Relaxed point defects in GeSi3O8 (P3221)

Each is one defect in a periodic cell, named by the atoms that it adds and removes. Nearby atoms may have rearranged, and its site needn't be the most stable one. Unless it was free, the lattice is the bulk crystal's, which may come from another functional.

One O vacancy (Ge6O47Si18, charge +2), loosely relaxed in r2SCAN:
71
Lattice="4.9387 -8.554 0 -4.9387 -8.554 0 0 0 -10.9307" pbc="T T T"
Si -1.088 -10.669 -10.774
O 2.906 -6.002 -10.508
O -2.026 -5.961 -10.446
O 0.512 -1.69 -10.362
O 0.413 -10.677 -10.198
O 0.453 -6.725 -9.858
O 0.576 -15.463 -9.813
O 2.922 -11.227 -9.613
O -2.072 -10.871 -9.506
Ge 3.84 -6.771 -9.265
Si -1.018 -6.456 -9.277
Si 1.432 -11.086 -9.014
Si -3.602 -10.675 -9.036
O 3.15 -8.247 -8.661
O -1.545 -7.867 -8.649
O 1.081 -12.566 -8.399
O 0.796 -3.481 -8.38
O -1.028 -5.372 -8.093
O -0.928 -14.223 -7.879
O 1.345 -9.948 -7.857
O -3.733 -9.499 -7.882
Si 0.485 -13.65 -7.415
Si 2.202 -8.652 -7.393
Ge -2.661 -8.234 -7.383
Si -0.181 -4.226 -7.337
O 1.295 -7.397 -6.901
O -3.536 -6.649 -6.896
O -1.274 -3.229 -6.695
O 0.712 -4.915 -6.178
O 3.123 -9.026 -6.11
O -1.818 -8.673 -5.902
O 0.63 -13.246 -5.843
Si 1.288 -6.329 -5.675
Ge 3.597 -10.564 -5.447
Si 1.321 -14.6 -5.254
O 2.755 -6.085 -5.046
O 0.241 -1.715 -4.777
O -2.136 -5.96 -4.694
O 0.177 -9.971 -4.573
Si -1.336 -9.477 -4.606
O 0.312 -6.911 -4.49
O 0.402 -15.477 -4.297
O 2.511 -11.182 -4.227
O -2.248 -10.704 -4.135
Ge 3.69 -6.665 -3.693
Si -1.046 -6.624 -3.704
Si 1.159 -2.277 -3.591
Si 1.12 -10.808 -3.513
O -1.585 -8.235 -3.328
O 3.132 -8.214 -3.125
O 0.732 -3.759 -3.134
O 0.436 -12.178 -3.006
O -1.252 -14.067 -2.375
O -0.918 -5.694 -2.416
O -3.811 -9.834 -2.293
O 1.301 -9.842 -2.227
Si -0.12 -4.364 -1.883
Si -0.332 -12.882 -1.76
Ge -2.6 -8.714 -1.75
Si 2.264 -8.618 -1.808
O -3.41 -7.241 -1.377
O 1.385 -7.357 -1.311
O -1.133 -3.237 -1.326
O -1.262 -11.807 -0.983
O 0.745 -13.456 -0.686
O 0.877 -4.832 -0.712
O -1.424 -9.233 -0.586
O 3.246 -9.057 -0.598
Si -3.503 -6.228 -0.104
Si 1.405 -6.241 -0.14
Ge -1.096 -2.045 -0.029

One O vacancy (Ge6O47Si18), loosely relaxed in r2SCAN:
71
Lattice="4.9387 -8.554 0 -4.9387 -8.554 0 0 0 -10.9307" pbc="T T T"
Si -1.09 -10.546 -10.853
Ge -1.126 -1.961 -10.859
O 2.815 -5.987 -10.486
O -2.076 -6.018 -10.381
O 0.392 -10.389 -10.238
O 0.431 -1.515 -10.159
O 0.39 -6.758 -9.839
O 0.479 -15.387 -9.707
O 2.82 -11.148 -9.562
O -2.091 -10.983 -9.644
Ge 3.78 -6.583 -9.15
Si -1.073 -6.507 -9.194
Si 1.32 -10.886 -9.007
Si -3.509 -10.584 -8.989
O 3.191 -8.106 -8.527
O -1.564 -7.87 -8.52
O 0.744 -12.261 -8.397
O 0.824 -3.288 -8.211
O -0.951 -5.294 -8.133
O -1.214 -13.954 -7.865
O 1.316 -9.76 -7.839
Ge -2.716 -8.764 -7.503
Si 2.228 -8.544 -7.291
Si -0.18 -4.172 -7.289
Si -0.178 -12.889 -7.222
O 1.334 -7.308 -6.763
O -3.724 -7.51 -6.74
O -1.299 -3.193 -6.654
O -1.066 -11.742 -6.53
O 0.774 -13.57 -6.112
O -1.69 -9.243 -6.117
O 0.731 -4.833 -6.133
O 3.142 -9.017 -6.034
Si 1.315 -6.221 -5.557
Si -3.607 -6.424 -5.545
Si -1.139 -10.578 -5.415
Ge 3.709 -10.537 -5.389
O -2.103 -6.181 -4.989
O 2.807 -5.968 -4.98
O 0.431 -1.741 -4.886
O 0.326 -10.335 -4.761
O 0.458 -15.455 -4.254
O 0.376 -6.742 -4.349
O -2.113 -11.065 -4.208
O 2.75 -11.123 -4.054
Si -1.118 -6.57 -3.761
Ge 3.783 -6.595 -3.666
Si 1.329 -2.306 -3.652
Si 1.239 -10.862 -3.533
O 3.16 -8.123 -3.078
O -1.551 -7.999 -3.134
O 0.726 -3.695 -3.102
O 0.667 -12.245 -2.938
O -1.135 -5.434 -2.593
O -3.635 -9.82 -2.405
O -1.18 -14.003 -2.336
O 1.271 -9.769 -2.337
Si -0.201 -4.292 -1.917
Ge -2.576 -8.554 -1.834
Si 2.231 -8.576 -1.827
Si -0.226 -12.845 -1.731
O 1.323 -7.354 -1.304
O -3.606 -7.279 -1.244
O -1.103 -3.13 -1.235
O -1.134 -11.678 -1.074
O 0.744 -4.883 -0.746
O 0.744 -13.409 -0.559
O 3.167 -9.033 -0.581
O -1.557 -9.122 -0.526
Si 1.321 -6.252 -0.122
Si -3.574 -6.237 -0.002

One O vacancy (Ge6O47Si18, charge +1, atomic moments summing to 0.7 μB), loosely relaxed in r2SCAN:
71
Lattice="4.9387 -8.554 0 -4.9387 -8.554 0 0 0 -10.9307" pbc="T T T"
Si -1.172 -10.519 -10.92
O 0.309 -1.987 -10.489
O -2.144 -6.061 -10.444
O 2.774 -5.837 -10.281
O 0.166 -10.297 -10.067
O -2.23 -11.391 -10.033
Si 1.182 -3.249 -10.028
O 0.302 -6.733 -9.906
O 0.421 -15.427 -9.807
O 2.623 -11.141 -9.656
Si -1.186 -6.609 -9.272
Ge -1.12 -15.158 -9.07
Si 1.183 -10.88 -8.956
O 0.759 -3.901 -8.652
O 3.081 -8.122 -8.623
O -1.605 -8.017 -8.595
O 0.679 -12.295 -8.38
O -1.164 -5.518 -8.057
O 1.313 -9.805 -7.75
O -1.013 -14.165 -7.646
Si -0.221 -4.358 -7.436
Si 2.278 -8.592 -7.289
Si -0.143 -12.901 -7.125
O -1.152 -3.16 -6.889
Ge -1.685 -7.902 -6.796
O 1.382 -7.387 -6.683
O -1.148 -11.811 -6.526
O -3.273 -7.135 -6.523
O 0.684 -4.921 -6.228
O 3.323 -9.032 -6.137
O -1.927 -9.44 -6.021
O 0.869 -13.289 -5.921
Si 1.335 -6.228 -5.544
Ge -1.113 -2.037 -5.534
Si -1.176 -10.69 -5.37
Si -3.468 -6.097 -5.304
O 2.801 -5.861 -4.979
O 0.511 -1.951 -4.926
O 0.313 -10.357 -4.811
O -2.041 -5.805 -4.568
O 0.407 -6.728 -4.309
O 0.486 -15.287 -4.191
O 2.804 -11.055 -4.196
O -2.055 -11.212 -4.104
Ge -1.141 -14.988 -3.66
Si -3.564 -10.916 -3.634
Si 1.316 -10.797 -3.621
Si -1.007 -6.534 -3.558
O -1.524 -7.991 -3.092
O 3.204 -7.974 -3.09
O 0.861 -12.21 -2.973
O 0.783 -3.706 -2.927
O -3.664 -9.783 -2.48
O 1.315 -9.632 -2.465
O -1.184 -13.82 -2.352
O -0.828 -5.621 -2.217
Ge -2.647 -8.518 -1.85
Si 2.23 -8.428 -1.897
Si -0.128 -12.719 -1.805
Si -0.208 -4.217 -1.79
O -3.68 -7.201 -1.36
O -0.941 -11.427 -1.296
O 1.425 -7.113 -1.323
O -1.352 -3.201 -1.325
O 0.711 -13.34 -0.559
O 3.088 -8.958 -0.613
O -1.756 -9.084 -0.443
O 0.807 -4.528 -0.371
Si 1.287 -14.769 -0.074
Ge 3.556 -10.531 -0.053
Si 1.361 -6.175 -0.019

N in place of one O atom (Ge6NO47Si18, charge +1, atomic moments summing to 1.4 μB), loosely relaxed in r2SCAN:
72
Lattice="4.9387 -8.554 0 -4.9387 -8.554 0 0 0 -10.9307" pbc="T T T"
Si -1.122 -10.521 -10.847
O -2.095 -6.019 -10.387
O 2.783 -5.946 -10.449
O 0.473 -1.758 -10.35
O 0.362 -10.321 -10.243
O 0.36 -6.765 -9.823
O 0.472 -15.368 -9.71
O -2.072 -11.062 -9.64
O 2.801 -11.137 -9.619
Si -1.118 -6.563 -9.213
Ge 3.766 -6.606 -9.171
Si 1.323 -10.833 -9.057
Si 1.343 -2.344 -9.12
O -1.624 -7.995 -8.64
O 0.755 -3.74 -8.565
O 0.733 -12.225 -8.451
O 3.18 -8.119 -8.546
O -1.102 -5.501 -7.993
O -1.164 -13.996 -7.832
O -3.621 -9.885 -7.843
O 1.317 -9.771 -7.831
Si -0.199 -4.312 -7.381
Si -0.087 -12.952 -7.298
Si 2.247 -8.559 -7.292
Ge -2.645 -8.535 -7.337
O 1.358 -7.326 -6.754
O -1.192 -3.173 -6.801
O -3.686 -7.301 -6.694
N -0.978 -11.66 -6.455
O 0.739 -4.851 -6.174
O 0.817 -13.415 -6.058
O 3.168 -9.041 -6.05
O -1.589 -9.073 -6.019
Si 1.32 -6.228 -5.56
Ge 3.764 -10.578 -5.483
Si -3.575 -6.274 -5.444
Si -1.136 -10.376 -5.229
O 2.805 -5.914 -4.983
O -2.066 -6.098 -4.925
O 0.439 -1.747 -4.875
O 0.368 -10.292 -4.705
O 0.387 -6.774 -4.356
O 0.458 -15.321 -4.208
O 2.775 -11.201 -4.173
O -2.129 -11.012 -4.154
Si -1.089 -6.601 -3.727
Ge 3.761 -6.524 -3.64
Si 1.276 -2.302 -3.609
Si 1.338 -10.889 -3.518
O -1.585 -8.04 -3.157
O 3.175 -8.066 -3.077
O 0.724 -3.717 -3.087
O 0.705 -12.251 -2.944
O -1.096 -5.514 -2.533
O -3.687 -9.806 -2.384
O -1.218 -13.927 -2.323
O 1.374 -9.784 -2.345
Si -0.216 -4.315 -1.904
Ge -2.617 -8.541 -1.821
Si 2.271 -8.545 -1.819
Si -0.221 -12.8 -1.729
O 1.336 -7.348 -1.278
O -3.633 -7.235 -1.275
O -1.208 -3.175 -1.322
O -1.112 -11.601 -1.119
O 0.721 -4.86 -0.706
O 3.22 -9.013 -0.59
O 0.721 -13.375 -0.542
O -1.627 -9.097 -0.491
Si 1.297 -6.237 -0.099
Si 1.344 -14.769 -0.018
Ge -1.149 -2.007 -0.017

N in place of one O atom (Ge12NO95Si36, charge -1), relaxed in r2SCAN:
144
Lattice="-4.9387 8.554 5.4653 -4.9387 -8.554 5.4653 9.8773 0 10.9307" pbc="T T T"
Ge -1.154 2.034 1.808
O -1.738 0.498 2.398
O 1.297 -1.296 3.093
O -1.195 3.174 3.141
Si -2.677 0.002 3.621
Ge 2.321 0.002 3.641
O -1.199 -3.183 4.132
O -3.602 1.197 4.184
O 1.276 1.274 4.223
O -4.209 3.68 4.721
O -4.186 -4.8 4.917
O -1.754 -0.488 4.866
O 3.334 -0.549 4.964
Si -3.584 -6.215 5.435
Ge -1.182 -2.03 5.449
Si -3.654 2.312 5.364
Si 1.325 2.323 5.457
O -2.089 -6.012 6.025
O 0.441 -1.766 6.042
O -2.171 2.606 5.958
O -4.505 6.827 6.107
O -4.599 -1.804 6.173
O -4.593 1.781 6.567
O -4.467 -6.765 6.692
O 2.834 -2.505 6.728
O 0.446 1.762 6.7
O -2.095 6.068 6.74
O -2.165 -2.614 6.776
Si -1.125 -6.572 7.19
Si -6.076 1.93 7.215
Si 3.816 1.974 7.184
Si 1.326 -2.325 7.276
Ge -1.184 2.019 7.275
Si -3.6 6.232 7.297
Si -3.648 -2.323 7.367
O 0.738 -3.721 7.834
O -6.561 0.531 7.816
O 3.328 0.547 7.775
O -4.179 4.826 7.842
O -1.758 0.479 7.865
O -4.209 -3.693 8.005
O 0.716 4.866 7.988
O -1.098 -5.496 8.402
O -6.03 3.052 8.388
O 3.829 3.054 8.382
O 1.28 -1.279 8.514
O 6.281 -1.219 8.539
O -3.596 -1.216 8.551
O -1.201 3.168 8.6
Si -0.204 -4.308 9.017
Si -5.141 4.237 9.006
Ge -7.684 -0.108 9.072
Si -2.693 -0.002 9.1
Ge 2.32 -0.004 9.098
Si 7.194 -0.004 9.092
Si -5.155 -4.235 9.202
Si -0.208 4.302 9.188
O -1.198 -3.174 9.605
O -3.595 1.214 9.654
O 6.273 1.201 9.652
O -8.545 1.339 9.657
O 1.279 1.271 9.68
O -6.033 -3.051 9.833
O 3.84 -3.072 9.807
O -1.105 5.487 9.817
O 0.729 -4.864 10.214
O -4.215 3.69 10.219
O -1.757 -0.481 10.338
O 8.117 -0.485 10.327
O -4.205 -4.835 10.379
O 3.329 -0.562 10.415
O -6.556 -0.504 10.428
O 0.737 3.711 10.368
Si 1.315 -6.234 10.839
Si -3.638 2.318 10.839
Si 6.238 2.312 10.837
Ge -1.18 -2.021 10.924
Si 1.332 2.315 10.922
Si 3.82 -1.988 11.009
Si -6.084 -1.926 11.001
Si -1.122 6.576 11.014
O 2.785 -5.926 11.431
O -2.157 2.613 11.427
O -2.104 -6.055 11.47
O 0.449 -1.768 11.499
O 2.837 2.481 11.472
O -4.594 -1.772 11.637
O 5.295 -1.801 11.622
O 0.354 6.757 11.632
O 0.353 -6.764 12.028
O -4.578 1.797 12.047
O 5.286 1.769 12.028
O -2.172 -2.614 12.239
O 7.737 -2.607 12.187
O 2.835 -2.514 12.185
O 0.448 1.752 12.158
O 2.78 5.925 12.221
Si 1.331 -2.329 12.741
Ge -1.174 2.011 12.747
Si 3.812 1.951 12.662
Ge 3.776 -6.529 12.753
Si -3.653 -2.312 12.827
Si 6.275 -2.326 12.802
Si 1.315 6.227 12.822
O 3.321 0.519 13.238
O 5.626 4.729 13.185
O 0.731 -3.725 13.288
O -1.759 0.473 13.329
O -6.543 0.558 13.257
O 5.681 -3.686 13.444
O 0.723 4.857 13.443
O 3.816 3.01 13.877
O 1.275 -1.281 13.971
O -3.603 -1.213 14.02
O 6.305 -1.214 13.987
O 3.755 -5.367 14.063
O -1.196 3.166 14.063
Si 4.738 4.226 14.435
Si -0.212 -4.311 14.475
Si -2.678 -0.013 14.577
Ge 2.321 -0.019 14.577
Si 4.752 -4.232 14.656
Si -0.194 4.297 14.651
O -1.218 -3.186 15.052
O -3.585 1.208 15.124
O 1.285 1.27 15.144
O 3.719 5.324 15.062
O 3.839 -3.053 15.269
O 0.717 -4.881 15.664
O -1.747 -0.499 15.804
O 0.752 3.712 15.826
O 3.323 -0.567 15.898
Ge 3.814 6.531 16.325
Ge -1.136 -2.037 16.385
Si 1.343 2.313 16.388
Si 3.783 -2.002 16.506
O 2.779 -5.949 16.886
O 0.503 -1.842 16.899
O 2.841 2.483 16.949
O 0.447 1.762 17.615
O 2.823 -2.549 17.672
Si 1.301 -2.338 18.271
O -1.794 0.497 18.767
N 1.091 -1.38 19.583

N in place of one O atom (Ge12NO95Si36, atomic moments summing to 0.7 μB), loosely relaxed in r2SCAN:
144
Lattice="-4.9387 8.554 5.4653 -4.9387 -8.554 5.4653 9.8773 0 10.9307" pbc="T T T"
Ge -1.162 2.025 1.814
O -1.746 0.487 2.398
O -1.202 3.171 3.139
Si -2.677 -0.001 3.633
Ge 2.32 0.002 3.636
O -1.195 -3.176 4.142
O -3.595 1.205 4.19
O 1.282 1.278 4.221
O -4.215 3.678 4.761
O -4.194 -4.797 4.926
O -1.752 -0.485 4.873
O 3.329 -0.554 4.958
Si -3.633 2.306 5.381
Si -3.589 -6.195 5.46
Ge -1.17 -2.023 5.46
Si 1.332 2.322 5.462
O -2.088 -6.019 6.028
O 0.453 -1.76 6.044
O -2.155 2.605 5.969
O -4.471 6.775 6.033
O -4.589 -1.797 6.177
O -4.581 1.777 6.579
O -4.474 -6.773 6.693
O 2.842 -2.504 6.737
O 0.456 1.758 6.705
O -2.087 6.037 6.747
O -2.158 -2.614 6.782
Si -1.115 -6.567 7.202
Si -6.059 1.968 7.204
Si 3.818 1.978 7.192
Si 1.334 -2.321 7.284
Ge -1.168 2.015 7.29
Si -3.599 6.223 7.284
Si -3.636 -2.321 7.374
O 0.741 -3.716 7.838
O -6.546 0.544 7.794
O 3.333 0.552 7.784
O -4.192 4.83 7.84
O -1.755 0.477 7.87
O -4.214 -3.691 8
O 0.726 4.861 7.998
O -1.097 -5.49 8.408
O -6.035 3.058 8.398
O 3.836 3.06 8.393
O 1.285 -1.275 8.522
O -3.652 7.277 8.516
O -3.6 -1.211 8.555
O 6.284 -1.215 8.552
O -1.195 3.168 8.608
Si -0.2 -4.301 9.023
Si -5.139 4.244 9.019
Ge -7.581 0.009 9.115
Si -2.687 0 9.108
Ge 2.323 0 9.104
Si 7.199 -0.002 9.101
Si -5.146 -4.251 9.196
Si -0.203 4.302 9.198
O -1.195 -3.169 9.612
O -3.598 1.212 9.661
O 6.285 1.207 9.655
O -8.557 1.349 9.667
O 1.283 1.275 9.689
O -6.047 -3.06 9.815
O 3.835 -3.069 9.819
O -1.102 5.489 9.82
O 0.731 -4.856 10.223
O -4.211 3.693 10.223
O -1.758 -0.48 10.348
O 8.129 -0.489 10.335
O -4.207 -4.835 10.383
O -6.568 -0.557 10.44
O 3.333 -0.556 10.424
O 0.741 3.716 10.38
Si 1.307 -6.23 10.84
Si -3.633 2.321 10.844
Si 6.247 2.316 10.838
Ge -1.169 -2.016 10.93
Si 1.334 2.319 10.929
Si -6.064 -1.979 11.023
Si 3.821 -1.982 11.016
Si -1.122 6.576 11.017
O 2.786 -5.939 11.431
O -2.153 2.614 11.43
O -2.099 -6.049 11.475
O 0.456 -1.759 11.511
O 2.842 2.495 11.477
O -4.582 -1.796 11.634
O 5.301 -1.797 11.63
O 0.356 6.759 11.64
O 0.358 -6.76 12.038
O -4.576 1.794 12.048
O 5.298 1.783 12.035
O -2.157 -2.614 12.249
O 7.733 -2.615 12.229
O 2.844 -2.506 12.2
O 0.456 1.756 12.17
O 2.777 5.929 12.241
Si 1.337 -2.324 12.749
Si 3.82 1.961 12.656
Ge 3.772 -6.533 12.753
Si -3.636 -2.322 12.837
Si 6.257 -2.323 12.824
Ge -1.17 2.017 12.751
Si 1.302 6.228 12.839
O 3.333 0.535 13.245
O 0.742 -3.721 13.299
O -1.758 0.479 13.331
O -6.544 0.559 13.251
O 5.705 4.765 13.293
O 5.675 -3.692 13.452
O 0.723 4.858 13.462
O 3.835 3.036 13.864
O 1.284 -1.281 13.99
O -3.601 -1.211 14.019
O 6.292 -1.213 14.007
O 3.754 -5.378 14.07
O -1.197 3.165 14.073
Si -0.201 -4.31 14.479
Si 4.736 4.22 14.483
Si -2.689 0.002 14.569
Ge 2.324 -0.005 14.57
Si 4.746 -4.24 14.656
Si -0.204 4.298 14.664
O -1.198 -3.178 15.068
O -3.599 1.215 15.122
O 3.741 5.356 15.064
O 1.286 1.272 15.154
O 3.837 -3.054 15.265
O 0.725 -4.867 15.682
O -1.76 -0.483 15.808
O 0.742 3.711 15.844
O 3.323 -0.557 15.899
Ge -1.186 -2.026 16.384
Si 1.338 2.315 16.396
Ge 3.784 6.526 16.37
Si 3.816 -1.986 16.477
O 2.786 -5.94 16.891
O 2.844 2.493 16.947
O 0.445 -1.78 16.967
O 2.833 -2.54 17.645
O 0.453 1.747 17.63
Si 1.321 -2.384 18.189
O -1.754 0.48 18.79
N 1.128 -1.279 19.497
